Relaxed point defects in AgAu2O15Sc6Ga3 (Cmc21)

Each is one defect in a periodic cell, named by the atoms that it adds and removes. Nearby atoms may have rearranged, and its site needn't be the most stable one. Unless it was free, the lattice is the bulk crystal's, which may come from another functional.

Au in place of one O atom (Ag6Au13Ga18O89Sc36, charge -3), loosely relaxed in r2SCAN:
162
Lattice="-9.7895 0 0 -4.8947 -8.4784 0 0 0 23.925" pbc="T T T"
Au -8.142 -2.825 0.001
O -11.302 -8.466 2.021
O -8.125 -8.386 2.018
O -6.395 -5.635 2.016
O -3.23 -5.567 2
O -11.285 -2.808 2.002
O -8.126 -2.721 2.026
O -14.52 -8.335 2.073
O -9.641 -5.509 2.073
O -4.75 -2.679 2.056
Sc -11.311 -6.506 2.832
Sc -1.503 -0.846 2.829
Sc -6.407 -3.678 2.851
Sc -3.174 -3.684 3.006
Sc -8.054 -6.497 3.059
Sc -8.064 -0.839 3.103
Sc -4.78 -6.519 3.207
Sc -9.683 -3.695 3.197
Sc -4.791 -0.88 3.187
O -6.459 -7.551 3.994
O -12.825 -7.403 4.016
O -9.753 -7.384 3.979
O -11.389 -4.718 3.999
O -7.935 -4.594 3.985
O -4.83 -4.553 3.995
O -6.469 -1.899 3.999
O -3.033 -1.798 3.986
O -9.763 -1.727 3.997
O -9.681 -3.689 5.644
O -4.785 -6.506 5.687
O -4.788 -0.874 5.657
O -8.031 -6.488 5.787
O -8.051 -0.827 5.794
Ga -9.652 -7.461 5.898
Ga -11.315 -4.621 5.938
Ga -8.035 -4.607 5.944
O -3.172 -3.681 5.923
Ga -3.141 -1.789 5.913
Ga -12.951 -7.434 6.006
Ga -6.412 -7.433 5.96
Ga -4.778 -4.643 5.997
Ga -9.665 -1.804 5.954
Ga -6.424 -1.805 5.956
O -6.383 -3.696 6.098
O -1.503 -0.838 6.142
O -11.29 -6.519 6.169
O -9.512 -7.554 7.778
O -8.149 -4.583 7.826
O -11.275 -4.502 7.838
O -9.581 -1.903 7.842
O -3.235 -1.764 7.815
O -6.435 -1.728 7.837
O -13.061 -7.383 7.922
O -6.369 -7.316 7.872
O -4.714 -4.75 7.948
Sc -11.197 -6.557 8.597
Sc -1.483 -0.836 8.656
Sc -6.408 -3.657 8.776
Sc -3.174 -3.586 8.831
Sc -8.049 -6.495 8.899
Sc -9.688 -3.702 9.032
Sc -4.78 -0.863 9.013
Sc -8.022 -0.8 9.009
Sc -4.859 -6.532 9.227
O -11.236 -8.327 9.664
O -9.78 -0.027 9.742
O -9.651 -5.623 9.75
O -4.835 -2.744 9.781
O -7.976 -8.395 9.899
O -6.592 -5.439 9.859
O -8.003 -2.741 9.928
O -1.531 -2.604 9.852
Au -12.463 -5.396 10.739
Au -8.102 -8.434 11.941
Au -12.168 -8.019 11.942
Ag -9.943 -6.052 11.924
Ag -4.66 -3.623 11.91
Au -1.683 -2.853 11.904
Ag -9.965 -0.546 11.935
Au -7.006 -5.472 11.981
Au -8.134 -2.788 11.975
Au -4.536 -6.405 12.174
O -11.47 -2.915 13.964
O -8.299 -2.855 14.016
O -3.384 -0.044 13.98
O -9.909 -5.81 14.108
O -6.678 -5.683 14.097
O -4.99 -2.979 14.083
O -3.407 -5.646 14.235
O -0.153 -0.207 14.172
O -6.47 -0.098 14.217
Sc -13.113 -7.632 14.802
Sc -6.61 -7.615 14.948
Sc -8.297 -4.789 14.934
Sc -6.58 -1.962 14.944
Sc -3.376 -1.981 14.868
Sc -11.53 -4.816 14.957
Sc -9.903 -7.617 15.215
Sc -4.971 -4.776 15.208
Sc -9.885 -1.935 15.225
O -5.011 -6.782 16.06
O -11.598 -6.637 16.09
O -8.151 -6.635 16.085
O -9.892 -3.929 16.071
O -6.744 -3.792 16.082
O -3.238 -3.728 16.086
O -4.907 -1.154 16.089
O -8.167 -0.993 16.067
O -1.866 -0.996 16.067
O -9.871 -7.617 17.792
O -4.968 -4.775 17.754
O -9.883 -1.946 17.769
Ga -11.503 -6.676 17.974
Ga -8.239 -6.673 17.974
Ga -4.977 -6.665 17.951
Ga -9.873 -3.832 17.971
Ga -6.611 -3.843 17.967
Ga -3.336 -3.838 17.973
Ga -8.237 -1.016 17.961
Ga -4.964 -1.018 17.975
Ga -1.725 -1.017 17.969
O -13.143 -7.612 18.216
O -6.603 -7.617 18.201
O -11.494 -4.787 18.197
O -8.25 -4.786 18.207
O -6.597 -1.954 18.193
O -3.342 -1.96 18.276
O -11.403 -6.724 19.928
O -8.324 -6.727 19.93
O -4.981 -6.526 19.916
O -6.512 -3.898 19.92
O -3.431 -3.915 19.927
O -9.869 -3.7 19.925
O -8.326 -1.082 19.921
O -1.605 -1.065 19.933
O -4.984 -0.875 19.935
Sc -13.15 -7.611 20.737
Sc -3.356 -1.958 20.734
Sc -6.589 -7.61 20.763
Sc -11.485 -4.787 20.762
Sc -8.253 -4.784 20.755
Sc -6.593 -1.959 20.766
Sc -9.871 -7.589 21.111
Sc -4.975 -4.763 21.101
Sc -9.868 -1.931 21.108
O -4.961 -8.456 21.85
O -4.966 -2.812 21.841
O -13.06 -5.763 21.889
O -6.675 -5.753 21.902
O -9.862 -5.634 21.851
O -8.163 -2.931 21.904
O -1.783 -2.93 21.893
O -6.681 -0.102 21.903
O -3.268 -0.107 21.898
Ag -14.603 -8.352 23.918
Au -13.035 -5.669 23.903
Au -6.539 -5.689 23.917
Ag -9.718 -5.519 23.918
Au -11.43 -2.859 23.907
Ag -4.836 -2.695 23.905
Au -6.549 -0.041 23.921
Au -3.243 -0.009 23.917

Au in place of one O atom (Ag6Au13Ga18O89Sc36, charge +2, atomic moments summing to 0.9 μB), loosely relaxed in r2SCAN:
162
Lattice="-9.7895 0 0 -4.8947 -8.4784 0 0 0 23.925" pbc="T T T"
Ag -4.923 -8.381 0.008
Au -13.049 -5.654 0.006
Au -6.505 -5.685 0.001
Au -8.151 -2.827 0.003
Au -6.509 -0.046 0.013
O -6.418 -5.65 2.036
O -3.285 -5.66 2.039
O -11.316 -2.838 2.032
O -8.177 -2.832 2.041
O -6.428 -0.013 2.047
O -3.285 -0.009 2.031
O -4.842 -8.375 2.098
O -9.749 -5.543 2.091
O -4.857 -2.724 2.093
Sc -11.37 -6.559 2.921
Sc -8.122 -6.554 2.906
Sc -6.47 -3.731 2.938
Sc -3.234 -3.734 2.918
Sc -8.125 -0.907 2.947
Sc -1.572 -0.905 2.907
Sc -4.844 -6.577 3.228
Sc -9.746 -3.756 3.228
Sc -4.858 -0.933 3.224
O -6.586 -7.554 4.036
O -9.745 -7.403 4.031
O -3.105 -1.906 4.033
O -12.899 -7.544 4.066
O -11.495 -4.737 4.059
O -8.006 -4.729 4.055
O -4.842 -4.585 4.064
O -6.601 -1.916 4.067
O -9.75 -1.761 4.051
O -9.751 -3.753 5.746
O -4.857 -0.923 5.7
O -4.848 -6.572 5.759
Ga -9.727 -7.522 5.931
Ga -6.485 -7.504 5.95
Ga -3.213 -1.831 5.932
Ga -13.009 -7.495 5.998
Ga -11.383 -4.683 5.973
Ga -8.1 -4.678 5.97
Ga -4.838 -4.697 5.994
Ga -9.738 -1.858 5.966
Ga -6.487 -1.851 5.995
O -11.359 -6.576 6.215
O -8.109 -6.568 6.17
O -6.449 -3.746 6.215
O -3.225 -3.719 6.212
O -8.118 -0.884 6.192
O -1.577 -0.9 6.176
O -9.706 -7.674 7.886
O -6.37 -7.429 7.928
O -8.199 -4.617 7.91
O -9.732 -1.992 7.906
O -6.393 -1.781 7.937
O -3.329 -1.741 7.881
O -13.1 -7.39 8.01
O -4.788 -4.851 8
O -11.321 -4.642 7.951
Sc -11.258 -6.635 8.645
Sc -3.241 -3.607 8.638
Sc -1.566 -0.898 8.735
Sc -8.11 -6.56 8.756
Sc -6.456 -3.729 8.782
Sc -8.121 -0.91 8.816
Sc -4.929 -6.644 9.15
Sc -9.725 -3.751 9.074
Sc -4.849 -0.926 9.153
O -9.712 -5.724 9.823
O -4.823 -2.873 9.837
O -11.428 -8.389 9.912
O -8.037 -8.41 9.899
O -6.6 -5.579 9.916
O -8.034 -2.771 9.916
O -1.643 -2.703 9.863
O -9.783 -0.12 9.869
Au -12.174 -5.119 10.941
Au -8.164 -8.475 11.922
Ag -9.614 -5.807 11.927
Au -6.69 -5.565 11.944
Ag -4.817 -2.995 11.927
Au -8.12 -2.841 11.943
Au -1.642 -2.709 11.903
Au -11.497 -8.344 11.952
Ag -9.92 -0.427 11.967
Au -4.153 -6.456 12.104
O -1.654 -2.806 13.921
O -3.372 -0.036 13.938
O -11.478 -8.426 13.976
O -9.797 -5.722 14
O -6.586 -5.62 13.961
O -8.261 -2.871 13.956
O -4.907 -2.922 14.004
O -9.805 -0.086 14.041
O -3.387 -5.719 14.123
Sc -11.48 -4.768 14.834
Sc -6.565 -1.92 14.828
Sc -6.573 -7.575 14.858
Sc -8.231 -4.742 15.044
Sc -3.333 -1.923 14.965
Sc -9.84 -7.549 15.119
Sc -13.117 -7.551 15.162
Sc -4.922 -4.725 15.172
Sc -9.84 -1.903 15.156
O -5.07 -6.688 16.012
O -8.117 -6.649 15.982
O -11.451 -6.533 16.006
O -9.905 -3.851 15.979
O -3.195 -3.767 15.992
O -6.622 -3.706 15.983
O -8.097 -1.034 15.992
O -4.982 -1.031 15.97
O -1.746 -0.907 15.979
O -13.097 -7.558 17.745
O -4.925 -4.723 17.723
O -9.835 -1.895 17.733
O -9.824 -7.562 17.767
Ga -8.197 -6.619 17.938
O -8.205 -4.737 17.862
Ga -9.83 -3.784 17.93
Ga -6.57 -3.791 17.928
Ga -3.291 -3.784 17.937
Ga -4.934 -0.962 17.927
Ga -1.683 -0.965 17.933
Ga -11.457 -6.623 17.963
Ga -4.939 -6.61 17.962
O -3.311 -1.903 17.962
Ga -8.194 -0.967 17.952
O -6.568 -7.563 18.172
O -11.452 -4.735 18.166
O -6.557 -1.908 18.163
O -11.468 -6.718 19.889
O -8.276 -6.595 19.889
O -4.851 -6.542 19.884
O -6.545 -3.885 19.877
O -3.382 -3.793 19.886
O -9.762 -3.699 19.881
O -1.634 -1.048 19.888
O -8.275 -0.92 19.881
O -4.889 -0.869 19.889
Sc -6.554 -7.566 20.711
Sc -11.447 -4.735 20.711
Sc -6.55 -1.91 20.708
Sc -8.212 -4.735 20.923
Sc -3.32 -1.909 20.879
Sc -13.106 -7.562 20.978
Sc -9.829 -7.542 21.009
Sc -4.935 -4.708 21.011
Sc -9.833 -1.886 21.01
O -9.875 -5.622 21.84
O -4.972 -2.795 21.834
O -4.982 -8.451 21.856
O -6.582 -5.726 21.903
O -13.031 -5.647 21.913
O -1.696 -2.896 21.897
O -8.134 -2.825 21.903
O -6.581 -0.077 21.918
O -3.242 -0.01 21.896
Ag -9.813 -5.54 23.92
Au -11.403 -2.863 23.92
Ag -4.917 -2.72 23.918
Au -3.256 -0.01 23.919

Au in place of one O atom (Ag6Au13Ga18O89Sc36, charge -2, atomic moments summing to 0.7 μB), loosely relaxed in r2SCAN:
162
Lattice="-9.7895 0 0 -4.8947 -8.4784 0 0 0 23.925" pbc="T T T"
Ag -14.598 -8.367 0.004
Au -6.54 -5.69 0.009
Ag -9.711 -5.53 0.011
Au -8.146 -2.82 0.01
Au -6.551 -0.041 0.007
Au -3.247 -0.008 0.006
O -8.137 -8.397 2.037
O -6.417 -5.657 2.038
O -3.246 -5.593 1.995
O -11.291 -2.823 1.995
O -8.14 -2.731 2.039
O -4.772 -2.696 2.045
O -6.433 -0.01 2.036
O -14.526 -8.361 2.088
O -9.651 -5.53 2.098
Sc -11.326 -6.53 2.839
Sc -6.428 -3.694 2.843
Sc -1.513 -0.863 2.832
Sc -3.185 -3.7 2.943
Sc -8.07 -6.518 3.118
Sc -8.08 -0.859 3.15
Sc -4.795 -6.54 3.196
Sc -9.696 -3.712 3.191
Sc -4.807 -0.899 3.176
O -6.457 -7.58 4.004
O -12.844 -7.405 4.022
O -9.787 -7.414 3.99
O -11.428 -4.715 4.008
O -7.942 -4.593 4.005
O -4.823 -4.555 4.012
O -6.464 -1.933 4.008
O -9.792 -1.76 4.005
O -3.055 -1.844 3.994
O -4.803 -6.529 5.705
O -9.693 -3.714 5.67
O -4.804 -0.887 5.68
O -8.056 -6.52 5.766
O -8.069 -0.85 5.776
Ga -9.677 -7.483 5.915
Ga -11.328 -4.644 5.928
Ga -3.156 -1.801 5.905
Ga -12.971 -7.456 6.001
Ga -6.429 -7.455 5.966
Ga -4.796 -4.66 5.966
Ga -8.056 -4.638 5.958
Ga -9.681 -1.829 5.956
Ga -6.439 -1.817 5.956
O -3.183 -3.693 6.072
O -11.313 -6.542 6.169
O -6.408 -3.711 6.163
O -1.515 -0.858 6.151
O -9.527 -7.553 7.805
O -11.239 -4.545 7.839
O -9.579 -1.917 7.845
O -6.451 -1.715 7.847
O -3.256 -1.72 7.816
O -13.063 -7.419 7.926
O -6.397 -7.315 7.882
O -4.75 -4.802 7.936
O -8.167 -4.651 7.851
Sc -11.209 -6.581 8.585
Sc -6.421 -3.677 8.727
Sc -3.185 -3.597 8.682
Sc -1.494 -0.848 8.658
Sc -8.063 -6.519 8.949
Sc -9.701 -3.711 9.039
Sc -4.789 -0.882 9.034
Sc -8.037 -0.823 9.026
Sc -4.859 -6.546 9.212
O -11.247 -8.341 9.737
O -9.681 -5.645 9.817
O -4.835 -2.789 9.754
O -1.546 -2.613 9.83
O -9.793 -0.042 9.759
O -7.988 -8.416 9.912
O -6.58 -5.455 9.911
O -8 -2.767 9.92
Au -12.48 -5.326 10.679
Au -8.105 -8.453 11.947
Au -12.148 -7.963 11.908
Ag -9.866 -5.862 11.945
Ag -4.665 -3.457 11.905
Au -1.678 -2.857 11.89
Ag -9.951 -0.542 11.946
Au -6.893 -5.479 11.985
Au -8.146 -2.795 11.967
Au -4.475 -6.39 12.212
O -11.457 -2.896 13.951
O -8.296 -2.849 14.007
O -3.381 -0.031 13.977
O -9.899 -5.786 14.071
O -6.662 -5.671 14.05
O -4.979 -2.975 14.059
O -6.471 -0.08 14.145
O -3.402 -5.618 14.227
O -0.147 -0.194 14.159
Sc -13.108 -7.614 14.804
Sc -8.283 -4.775 14.945
Sc -3.363 -1.967 14.866
Sc -6.575 -1.945 14.92
Sc -6.604 -7.611 14.956
Sc -11.52 -4.795 14.959
Sc -9.899 -7.613 15.188
Sc -4.953 -4.756 15.231
Sc -9.872 -1.92 15.227
O -5.005 -6.764 16.046
O -11.577 -6.632 16.068
O -8.154 -6.615 16.062
O -9.88 -3.917 16.058
O -6.729 -3.779 16.064
O -3.233 -3.709 16.078
O -4.917 -1.129 16.064
O -8.148 -0.974 16.051
O -1.854 -0.988 16.058
O -4.959 -4.763 17.741
O -9.859 -7.607 17.784
O -9.868 -1.937 17.757
Ga -4.97 -6.656 17.949
Ga -11.493 -6.669 17.969
Ga -8.232 -6.664 17.971
Ga -9.864 -3.825 17.97
Ga -6.604 -3.832 17.964
Ga -3.326 -3.827 17.976
Ga -8.224 -1.005 17.956
Ga -4.957 -1.006 17.968
Ga -1.713 -1.008 17.969
O -13.132 -7.6 18.182
O -6.599 -7.605 18.166
O -11.485 -4.78 18.163
O -8.239 -4.777 18.174
O -6.585 -1.944 18.172
O -3.336 -1.946 18.247
O -11.397 -6.708 19.924
O -8.304 -6.709 19.931
O -4.971 -6.523 19.911
O -6.509 -3.885 19.917
O -3.411 -3.901 19.922
O -9.856 -3.698 19.922
O -8.308 -1.064 19.917
O -1.597 -1.045 19.928
O -4.973 -0.866 19.931
Sc -3.344 -1.943 20.741
Sc -13.136 -7.599 20.753
Sc -6.579 -7.597 20.787
Sc -11.472 -4.775 20.781
Sc -8.24 -4.771 20.778
Sc -6.58 -1.944 20.777
Sc -9.857 -7.577 21.1
Sc -4.964 -4.751 21.085
Sc -9.855 -1.918 21.093
O -4.952 -2.804 21.834
O -4.948 -8.45 21.854
O -13.054 -5.748 21.887
O -6.656 -5.737 21.913
O -9.851 -5.626 21.86
O -8.155 -2.913 21.91
O -1.768 -2.912 21.887
O -6.664 -0.085 21.91
O -3.261 -0.094 21.908
Au -13.041 -5.676 23.899
Au -11.426 -2.859 23.899
Ag -4.844 -2.695 23.896
